Relaxed surfaces of SiOS (C2)

Miller indices refer to the conventional cell with roughly a = 9.2 Å, b = 5.2 Å, c = 6.2 Å, beta = 119.5°. A slab's termination, or an adsorbate's site, needn't be the most stable one. Unless it was free, the lattice is the bulk crystal's, which may come from another functional.

A (001) slab (6 O, 6 S and 6 Si atoms), relaxed in r2SCAN+rVV10:
18
Lattice="5.051 0 0 -2.5255 4.6154 0 0 0 27.3184" pbc="T T F"
S 0.229 0.001 6.839
Si 0.022 1.361 8.465
O 3.61 2.047 8.463
O 1.085 2.569 8.457
Si 2.548 3.256 8.462
S 0.233 0 10.085
S 0.238 2.763 12.041
O 1.074 0.183 13.664
O 3.6 0.725 13.654
Si 0.019 1.398 13.657
Si 0.019 4.126 13.661
S 0.238 2.76 15.277
S 2.759 0.908 17.233
Si 2.548 2.267 18.856
O 1.085 2.954 18.861
O -1.441 3.476 18.855
Si 0.022 4.163 18.854
S 2.755 0.907 20.479
